Relaxed structures: I4/mcm Ta5Si3(110) on Fm-3m Cu(110)

2 cells of Ta5Si3(110) on 8 of Cu(110), with [1-11] along [1-1-4]; the film is strained by +4.3% and −3.2% in the plane and −0.1% along its normal. The learned potential PET-MAD placed the film on the substrate, for up to three pairs of terminations. DFT then relaxed up to 6 Å on each side of the interface, with the rest of the substrate held and the rest of the film rigid, and the same atoms of each slab alone.

The interface (80 Cu, 24 Si and 40 Ta atoms), relaxed in r2SCAN+rVV10:
144
Lattice="2.5239 7.1388 0 -10.0957 0 0 0 0 38.4" pbc="T T F"
Cu -8.83 1.783 6.631
Cu -6.306 1.783 6.631
Cu -3.782 1.783 6.631
Cu -1.258 1.783 6.631
Cu -6.306 5.352 6.631
Cu -3.782 5.352 6.631
Cu -1.258 5.352 6.631
Cu 1.266 5.352 6.631
Cu -7.568 3.568 7.766
Cu -5.044 3.568 7.766
Cu -2.52 3.568 7.766
Cu 0.004 3.568 7.766
Cu -7.568 7.137 7.766
Cu -5.044 7.137 7.766
Cu -2.52 7.137 7.766
Cu 0.004 7.137 7.766
Cu -8.829 1.785 9.063
Cu -6.305 1.785 9.063
Cu -3.781 1.785 9.063
Cu -1.257 1.785 9.063
Cu -6.305 5.354 9.063
Cu -3.781 5.354 9.063
Cu -1.257 5.354 9.063
Cu 1.267 5.354 9.063
Cu -10.094 0 10.298
Cu -7.57 0 10.298
Cu -5.047 0 10.298
Cu -2.523 0 10.298
Cu -7.57 3.569 10.298
Cu -5.046 3.569 10.298
Cu -2.523 3.569 10.298
Cu 0.001 3.569 10.298
Cu -8.834 1.785 11.537
Cu -6.31 1.785 11.537
Cu -3.786 1.785 11.537
Cu -1.262 1.785 11.537
Cu -6.31 5.354 11.537
Cu -3.786 5.354 11.537
Cu -1.262 5.354 11.537
Cu 1.262 5.354 11.537
Cu -2.534 0.005 12.808
Cu 0.002 0.006 12.819
Cu -7.575 3.569 12.801
Cu -5.04 3.577 12.806
Cu -0.013 3.559 12.806
Cu -5.053 7.129 12.819
Cu -2.522 7.132 12.81
Cu -2.527 3.564 12.859
Cu -6.324 1.798 14.007
Cu 1.263 5.341 14.007
Cu -8.849 1.8 14.091
Cu -3.795 1.803 14.098
Cu -1.279 1.766 14.109
Cu -6.308 5.333 14.087
Cu -1.267 5.328 14.089
Cu -3.776 5.358 14.114
Cu -7.615 0.026 15.322
Cu -5.057 0.017 15.296
Cu -0.071 3.521 15.323
Cu -7.584 3.567 15.337
Cu -5.001 3.606 15.324
Cu -7.542 7.1 15.334
Cu -0.011 7.122 15.293
Cu -2.538 3.547 15.518
Cu -6.187 1.8 16.385
Cu 1.101 5.328 16.381
Cu -3.619 1.642 16.642
Cu -1.455 5.464 16.591
Cu -1.232 1.621 16.675
Cu -8.826 1.915 16.707
Cu -6.342 5.219 16.693
Cu -3.834 5.491 16.682
Cu -7.504 0.167 17.811
Cu -4.577 3.478 17.788
Cu -0.527 3.636 17.793
Cu 2.374 6.905 17.832
Cu -5.031 0.402 18.101
Cu -0.084 6.46 18.233
Cu -8.383 4.445 18.402
Cu -6.739 2.53 18.467
Ta -2.129 1.958 19.238
Ta -2.88 5.035 19.23
Ta -5.956 5.425 19.34
Ta -9.195 1.606 19.35
Si -1.29 7.122 20.11
Ta -4.775 2.79 20.339
Si -7.583 3.53 20.306
Ta -6.537 0.525 20.378
Ta -0.261 4.209 20.351
Ta 1.495 6.484 20.393
Si -2.518 3.5 21.323
Si -0.645 1.756 21.376
Si -4.386 5.249 21.357
Si -6.303 7.076 21.352
Ta -2.119 5.93 22.338
Ta -2.906 1.072 22.353
Ta -8.466 2.377 22.4
Ta -6.655 4.631 22.4
Si -5.694 1.736 22.558
Si 0.663 5.27 22.563
Ta -0.319 0.067 23.419
Ta -0.957 3.391 23.418
Ta -4.076 3.619 23.413
Ta -4.702 6.931 23.411
Ta -4.748 0.801 24.875
Si -2.278 1.667 24.874
Si -9.058 1.766 24.875
Ta -6.592 2.637 24.874
Ta -8.534 4.37 24.875
Si -6.064 5.237 24.874
Si -2.748 5.336 24.875
Ta -0.282 6.206 24.874
Ta -0.318 0.063 26.318
Ta -0.929 3.375 26.317
Ta -4.104 3.632 26.318
Ta -4.715 6.945 26.317
Si -5.67 1.717 27.189
Si 0.64 5.287 27.189
Ta -2.904 1.071 27.352
Ta -8.434 2.37 27.354
Ta -6.69 4.64 27.352
Ta -2.124 5.939 27.354
Si -0.624 1.722 28.403
Si -2.518 3.505 28.426
Si -4.409 5.292 28.403
Si -6.304 7.075 28.426
Ta -6.514 0.588 29.34
Ta -4.833 2.855 29.337
Ta -0.204 4.157 29.34
Ta 1.476 6.424 29.337
Si -7.565 3.51 29.529
Si -1.255 7.079 29.529
Ta -9.115 1.601 30.524
Ta -2.225 1.844 30.528
Ta -2.805 5.17 30.524
Ta -6.011 5.413 30.528
Ta -4.708 0.85 31.73
Ta -6.64 2.595 31.735
Ta -8.493 4.42 31.73
Ta -0.33 6.164 31.735
Si -7.15 0.008 31.878
Si -4.197 3.438 31.874
Si -0.84 3.577 31.878
Si 2.113 7.008 31.874

The strained slab of I4/mcm Ta5Si3(110) alone (24 Si and 40 Ta atoms), relaxed in r2SCAN+rVV10:
64
Lattice="2.5239 7.1388 0 -10.0957 0 0 0 0 25.6" pbc="T T F"
Ta -9.239 1.38 6.566
Ta -2.103 1.991 6.566
Ta -2.938 4.942 6.564
Ta -5.882 5.569 6.564
Si -7.574 3.49 7.112
Si -1.247 7.021 7.111
Ta -6.531 0.48 7.522
Ta -4.813 2.892 7.522
Ta -0.232 4.057 7.524
Ta 1.508 6.453 7.523
Si -0.624 1.685 8.595
Si -2.52 3.469 8.59
Si -4.41 5.255 8.598
Si -6.3 7.042 8.591
Ta -2.927 1.023 9.475
Ta -8.417 2.349 9.476
Ta -6.709 4.594 9.48
Ta -2.111 5.917 9.48
Si -5.671 1.686 9.697
Si 0.638 5.255 9.697
Ta -0.336 0.032 10.598
Ta -0.91 3.34 10.597
Ta -4.121 3.601 10.6
Ta -4.697 6.91 10.6
Ta -4.75 0.769 12.022
Si -2.281 1.635 12.021
Si -9.06 1.734 12.022
Ta -6.594 2.604 12.021
Ta -8.536 4.338 12.022
Si -6.066 5.204 12.021
Si -2.75 5.303 12.022
Ta -0.284 6.174 12.021
Ta -0.321 0.031 13.466
Ta -0.932 3.343 13.464
Ta -4.106 3.6 13.466
Ta -4.717 6.912 13.464
Si -5.672 1.685 14.336
Si 0.638 5.254 14.336
Ta -2.906 1.038 14.499
Ta -8.436 2.337 14.502
Ta -6.692 4.607 14.499
Ta -2.126 5.907 14.502
Si -0.626 1.69 15.55
Si -2.52 3.473 15.573
Si -4.412 5.259 15.55
Si -6.306 7.042 15.573
Ta -6.516 0.555 16.488
Ta -4.836 2.823 16.484
Ta -0.206 4.125 16.488
Ta 1.474 6.392 16.484
Si -7.567 3.477 16.676
Si -1.257 7.047 16.676
Ta -9.117 1.568 17.672
Ta -2.228 1.812 17.675
Ta -2.807 5.137 17.672
Ta -6.014 5.381 17.675
Ta -4.71 0.818 18.878
Ta -6.642 2.562 18.883
Ta -8.496 4.387 18.878
Ta -0.333 6.132 18.883
Si -4.199 3.406 19.021
Si -0.842 3.545 19.026
Si 2.111 6.975 19.021
Si -4.628 7.114 19.026

The interface (80 Cu, 24 Si and 40 Ta atoms), relaxed in r2SCAN+rVV10:
144
Lattice="2.5239 7.1388 0 -10.0957 0 0 0 0 40.32" pbc="T T F"
Cu -8.83 1.783 7.313
Cu -6.306 1.783 7.313
Cu -3.782 1.783 7.313
Cu -1.258 1.783 7.313
Cu -6.306 5.352 7.313
Cu -3.782 5.352 7.313
Cu -1.258 5.352 7.313
Cu 1.266 5.352 7.313
Cu -7.568 3.568 8.448
Cu -5.044 3.568 8.448
Cu -2.52 3.568 8.448
Cu 0.004 3.568 8.448
Cu -7.568 7.137 8.448
Cu -5.044 7.137 8.448
Cu -2.52 7.137 8.448
Cu 0.004 7.137 8.448
Cu -8.829 1.785 9.745
Cu -6.305 1.785 9.745
Cu -3.781 1.785 9.745
Cu -1.257 1.785 9.745
Cu -6.305 5.354 9.745
Cu -3.781 5.354 9.745
Cu -1.257 5.354 9.745
Cu 1.267 5.354 9.745
Cu -10.094 0 10.981
Cu -7.57 0 10.981
Cu -5.047 0 10.981
Cu -2.523 0 10.981
Cu -7.57 3.569 10.981
Cu -5.046 3.569 10.981
Cu -2.523 3.569 10.981
Cu 0.001 3.569 10.981
Cu -8.834 1.785 12.219
Cu -6.31 1.785 12.219
Cu -3.786 1.785 12.219
Cu -1.262 1.785 12.219
Cu -6.31 5.354 12.219
Cu -3.786 5.354 12.219
Cu -1.262 5.354 12.219
Cu 1.262 5.354 12.219
Cu -5.057 0.008 13.441
Cu 0.007 3.561 13.442
Cu -2.519 0.012 13.499
Cu -7.563 3.596 13.505
Cu -5.053 3.586 13.535
Cu -2.531 3.556 13.499
Cu -7.569 7.122 13.535
Cu -5.06 7.112 13.505
Cu -1.265 5.354 14.628
Cu -8.835 1.788 14.721
Cu -6.314 1.781 14.72
Cu -3.773 1.785 14.78
Cu -1.279 1.782 14.782
Cu -3.818 5.34 14.79
Cu 1.29 5.367 14.79
Cu -6.312 5.353 14.885
Cu -0.027 3.588 15.847
Cu -2.505 7.122 15.845
Cu -7.609 0.06 16.014
Cu -7.542 3.508 16.015
Cu 0.019 0.072 16.094
Cu -5.074 3.494 16.092
Cu -2.599 3.567 16.052
Cu 0.067 7.138 16.052
Cu -1.271 5.354 16.984
Cu -6.174 1.669 17.233
Cu -8.981 1.901 17.235
Cu -4.178 5.337 17.317
Cu 1.643 5.367 17.317
Cu -3.729 1.681 17.414
Cu -1.329 1.885 17.415
Cu 0.054 3.874 18.188
Cu -2.595 6.836 18.186
Cu -7.775 0.318 18.479
Cu -7.381 3.248 18.481
Cu -2.427 3.854 18.589
Cu -0.111 6.849 18.588
Cu -0.257 0.157 18.739
Cu -4.804 3.407 18.739
Cu -6.315 5.352 18.813
Ta -4.676 1.104 20.178
Ta -0.382 2.46 20.178
Ta 1.49 4.737 20.165
Si -1.268 5.351 20.156
Ta -4.024 5.967 20.164
Si -7.577 1.782 20.295
Ta -5.971 3.726 21.089
Ta -6.66 6.977 21.088
Ta -2.116 0.115 21.175
Ta -2.942 3.449 21.175
Ta -6.645 0.869 22.576
Si -4.134 1.67 22.614
Si -0.925 1.894 22.613
Ta -8.509 2.695 22.576
Ta -0.344 4.452 22.561
Si -7.945 5.283 22.582
Si -4.685 5.42 22.582
Ta -2.19 6.251 22.561
Ta -2.21 0.109 24.032
Ta -2.849 3.455 24.032
Ta -5.988 3.678 24.011
Ta -6.643 7.025 24.011
Si -7.577 1.781 24.892
Si -1.267 5.351 24.894
Ta -4.809 1.125 25.079
Ta -0.248 2.439 25.078
Ta 1.512 4.684 25.064
Ta -4.046 6.019 25.064
Si -2.529 1.783 26.077
Si -4.422 3.567 26.101
Si -6.315 5.352 26.077
Si 1.888 7.136 26.101
Ta -8.445 0.653 27.113
Ta -6.71 2.91 27.112
Ta -2.135 4.222 27.113
Ta -0.4 6.479 27.112
Si 0.628 3.564 27.284
Si -3.158 7.134 27.284
Ta -0.94 1.646 28.148
Ta -4.118 1.916 28.147
Ta -4.726 5.215 28.148
Ta -7.904 5.485 28.147
Si -9.075 0.048 29.588
Ta -6.603 0.909 29.601
Ta -8.55 2.649 29.6
Si -6.077 3.511 29.588
Si -2.765 3.617 29.588
Ta -0.293 4.479 29.601
Ta -2.24 6.218 29.6
Si 0.232 7.08 29.588
Ta -0.929 1.651 31.011
Ta -4.123 1.903 31.006
Ta -4.715 5.22 31.011
Ta -7.91 5.472 31.006
Ta -8.455 0.627 32.03
Ta -6.689 2.921 32.028
Si 0.629 3.564 32.011
Ta -2.145 4.196 32.03
Ta -0.379 6.49 32.028
Si -3.157 7.133 32.011
Si -2.53 1.776 33.103
Si -4.419 3.562 33.085
Si -6.316 5.345 33.103
Si 1.891 7.131 33.085

The strained slab of I4/mcm Ta5Si3(110) alone (24 Si and 40 Ta atoms), relaxed in r2SCAN+rVV10:
64
Lattice="2.5239 7.1388 0 -10.0957 0 0 0 0 26.88" pbc="T T F"
Ta -4.771 1.054 7.042
Si -7.576 1.78 6.966
Ta -0.287 2.508 7.042
Ta 1.539 4.623 7.042
Si -1.266 5.35 6.966
Ta -4.073 6.078 7.042
Ta -2.195 0.155 7.941
Ta -2.865 3.408 7.941
Ta -5.981 3.724 7.941
Ta -6.651 6.978 7.941
Ta -6.657 0.866 9.38
Si -4.164 1.707 9.404
Si -0.893 1.853 9.404
Ta -8.495 2.694 9.38
Ta -0.348 4.436 9.38
Si -7.95 5.276 9.404
Si -4.679 5.423 9.404
Ta -2.185 6.263 9.38
Ta -2.208 0.112 10.822
Ta -2.849 3.449 10.822
Ta -5.994 3.681 10.822
Ta -6.634 7.018 10.822
Si -7.576 1.78 11.699
Si -1.266 5.349 11.699
Ta -4.803 1.121 11.874
Ta -0.253 2.44 11.873
Ta 1.507 4.691 11.874
Ta -4.038 6.009 11.873
Si -2.527 1.781 12.883
Si -4.421 3.565 12.906
Si -6.313 5.351 12.883
Si 1.889 7.135 12.906
Ta -8.444 0.651 13.918
Ta -6.708 2.908 13.918
Ta -2.134 4.221 13.918
Ta -0.399 6.478 13.918
Si 0.629 3.563 14.089
Si -3.157 7.132 14.089
Ta -0.939 1.645 14.954
Ta -4.117 1.914 14.953
Ta -4.725 5.214 14.954
Ta -7.903 5.484 14.953
Si -9.074 0.046 16.394
Ta -6.601 0.908 16.407
Ta -8.549 2.647 16.406
Si -6.076 3.509 16.393
Si -2.764 3.616 16.394
Ta -0.292 4.477 16.407
Ta -2.239 6.216 16.406
Si 0.234 7.079 16.393
Ta -0.928 1.649 17.816
Ta -4.122 1.901 17.812
Ta -4.714 5.218 17.816
Ta -7.908 5.471 17.812
Ta -8.453 0.625 18.835
Ta -6.688 2.919 18.833
Si 0.63 3.562 18.817
Ta -2.144 4.195 18.835
Ta -0.378 6.489 18.833
Si -3.156 7.132 18.817
Si -2.529 1.774 19.908
Si -4.418 3.56 19.891
Si -6.315 5.343 19.908
Si 1.892 7.129 19.891

The interface (80 Cu, 24 Si and 40 Ta atoms), relaxed in r2SCAN+rVV10:
144
Lattice="2.5239 7.1388 0 -10.0957 0 0 0 0 38.4" pbc="T T F"
Cu -8.83 1.783 6.58
Cu -6.306 1.783 6.58
Cu -3.782 1.783 6.58
Cu -1.258 1.783 6.58
Cu -6.306 5.352 6.58
Cu -3.782 5.352 6.58
Cu -1.258 5.352 6.58
Cu 1.266 5.352 6.58
Cu -7.568 3.568 7.715
Cu -5.044 3.568 7.715
Cu -2.52 3.568 7.715
Cu 0.004 3.568 7.715
Cu -7.568 7.137 7.715
Cu -5.044 7.137 7.715
Cu -2.52 7.137 7.715
Cu 0.004 7.137 7.715
Cu -8.829 1.785 9.013
Cu -6.305 1.785 9.013
Cu -3.781 1.785 9.013
Cu -1.257 1.785 9.013
Cu -6.305 5.354 9.013
Cu -3.781 5.354 9.013
Cu -1.257 5.354 9.013
Cu 1.267 5.354 9.013
Cu -10.094 0 10.248
Cu -7.57 0 10.248
Cu -5.047 0 10.248
Cu -2.523 0 10.248
Cu -7.57 3.569 10.248
Cu -5.046 3.569 10.248
Cu -2.523 3.569 10.248
Cu 0.001 3.569 10.248
Cu -8.834 1.785 11.486
Cu -6.31 1.785 11.486
Cu -3.786 1.785 11.486
Cu -1.262 1.785 11.486
Cu -6.31 5.354 11.486
Cu -3.786 5.354 11.486
Cu -1.262 5.354 11.486
Cu 1.262 5.354 11.486
Cu -5.053 0.015 12.715
Cu -5.062 3.585 12.718
Cu 0.005 3.553 12.75
Cu -7.586 3.602 12.802
Cu -2.529 3.551 12.764
Cu -5.045 7.133 12.762
Cu 0.002 7.136 12.771
Cu 2.515 7.125 12.777
Cu -1.265 5.328 13.937
Cu -8.826 1.76 14.005
Cu -6.331 1.82 14.012
Cu -3.792 1.807 14.009
Cu -3.775 5.356 14
Cu -1.27 1.771 14.06
Cu -6.334 5.396 14.066
Cu 1.236 5.355 14.143
Cu -5.044 0.03 15.145
Cu 0.038 3.504 15.244
Cu -5.035 3.623 15.161
Cu -7.541 0.002 15.306
Cu -2.596 0.031 15.302
Cu -0.136 0.04 15.329
Cu -2.464 3.502 15.307
Cu -7.558 3.609 15.404
Cu -1.213 5.274 16.309
Cu -8.878 1.717 16.444
Cu -6.266 1.819 16.524
Cu -3.615 5.366 16.497
Cu -3.767 1.946 16.558
Cu -6.462 5.621 16.575
Cu 1.184 5.21 16.875
Cu -1.498 1.143 17.188
Cu -4.854 0.039 17.519
Cu -5.185 3.965 17.479
Cu -0.3 3.219 17.692
Cu -4.708 7.042 17.889
Cu -9.541 0.305 18.27
Cu -2.796 3.425 18.302
Cu -7.761 2.395 18.43
Cu -0.941 5.503 18.588
Si -7.067 4.653 18.792
Si -3.202 0.921 18.929
Si -5.185 2.386 18.951
Si 1.177 6.36 18.952
Ta -0.982 1.67 20.028
Ta 0.816 3.889 20.047
Ta -4.76 5.063 19.99
Ta -5.454 0.087 20.117
Si -8.158 0.774 20.142
Si -2.008 4.445 20.274
Ta -6.732 2.853 21.011
Ta -7.331 6.106 21.019
Ta -3.562 2.493 21.052
Ta -0.38 6.422 21.102
Si -4.893 0.851 22.53
Si -1.538 0.961 22.505
Ta -9.16 1.829 22.462
Ta -1.032 3.553 22.52
Si 1.435 4.432 22.505
Si -5.359 4.513 22.48
Ta -2.881 5.386 22.541
Ta -4.84 7.102 22.505
Ta -6.698 2.812 23.93
Ta -7.308 6.129 23.934
Ta -3.52 2.55 23.951
Ta -0.387 6.389 23.955
Si -8.265 0.898 24.82
Si -1.955 4.467 24.82
Ta -5.504 0.242 24.99
Ta -0.931 1.556 24.991
Ta 0.806 3.811 24.99
Ta -4.717 5.125 24.991
Si -3.217 0.901 26.004
Si -5.111 2.685 26.027
Si -7.003 4.471 26.004
Si 1.199 6.255 26.027
Ta -7.398 2.028 27.039
Ta -2.824 3.341 27.039
Ta -1.088 5.598 27.039
Ta -6.61 6.91 27.039
Si -0.065 2.688 27.217
Si -3.85 6.258 27.217
Ta -1.638 0.774 28.09
Ta -4.798 1.026 28.092
Ta -5.424 4.344 28.09
Ta 1.512 4.596 28.092
Ta -7.299 0.024 29.543
Ta -9.236 1.773 29.544
Si -6.746 2.609 29.497
Si -3.48 2.762 29.499
Ta -0.989 3.593 29.543
Ta -2.926 5.342 29.544
Si -0.437 6.178 29.497
Si -7.266 6.331 29.499
Ta -1.693 0.787 30.955
Ta -4.753 1.022 30.959
Ta -5.479 4.357 30.955
Ta 1.556 4.591 30.959
Ta -7.341 1.947 31.855
Si -0.065 2.684 31.944
Ta -2.89 3.425 31.858
Ta -1.031 5.517 31.855
Si -3.851 6.253 31.944
Ta -6.676 6.995 31.858

The strained slab of I4/mcm Ta5Si3(110) alone (24 Si and 40 Ta atoms), relaxed in r2SCAN+rVV10:
64
Lattice="2.5239 7.1388 0 -10.0957 0 0 0 0 26.88" pbc="T T F"
Si -3.223 0.916 6.926
Si -7.009 4.485 6.926
Si -5.118 2.701 6.995
Si 1.192 6.271 6.996
Ta -5.489 0.275 8.041
Ta -0.958 1.558 8.041
Ta 0.821 3.844 8.041
Ta -4.743 5.127 8.041
Si -8.273 0.918 8.07
Si -1.962 4.486 8.07
Ta -3.479 2.553 9.022
Ta -6.754 2.849 9.024
Ta -7.265 6.122 9.022
Ta -0.444 6.418 9.024
Si -4.892 0.899 10.463
Si -1.556 0.935 10.464
Ta -9.175 1.851 10.473
Ta -1.059 3.552 10.473
Si -5.342 4.505 10.464
Si 1.417 4.468 10.463
Ta -2.865 5.42 10.473
Ta -4.845 7.122 10.473
Ta -3.535 2.574 11.927
Ta -6.702 2.831 11.928
Ta -7.321 6.143 11.927
Ta -0.392 6.4 11.928
Si -8.273 0.916 12.787
Si -1.963 4.486 12.787
Ta -5.511 0.26 12.958
Ta -0.939 1.575 12.959
Ta 0.798 3.829 12.958
Ta -4.724 5.144 12.959
Si -3.225 0.92 13.971
Si -5.118 2.704 13.995
Si -7.011 4.489 13.971
Si 1.191 6.273 13.995
Ta -7.406 2.047 15.006
Ta -2.832 3.359 15.007
Ta -1.096 5.616 15.006
Ta -6.618 6.929 15.007
Si -0.072 2.707 15.185
Si -3.858 6.276 15.185
Ta -1.646 0.793 16.058
Ta -4.806 1.045 16.06
Ta -5.431 4.362 16.058
Ta 1.504 4.614 16.06
Ta -7.307 0.042 17.51
Ta -9.243 1.792 17.512
Si -6.754 2.627 17.465
Si -3.488 2.78 17.466
Ta -0.997 3.612 17.51
Ta -2.933 5.361 17.512
Si -0.444 6.197 17.465
Si -7.274 6.35 17.466
Ta -1.701 0.806 18.923
Ta -4.761 1.04 18.926
Ta -5.487 4.375 18.923
Ta 1.549 4.609 18.926
Ta -7.349 1.966 19.822
Ta -2.898 3.444 19.825
Ta -1.039 5.535 19.822
Ta -6.683 7.013 19.825
Si -0.073 2.702 19.912
Si -3.858 6.272 19.912
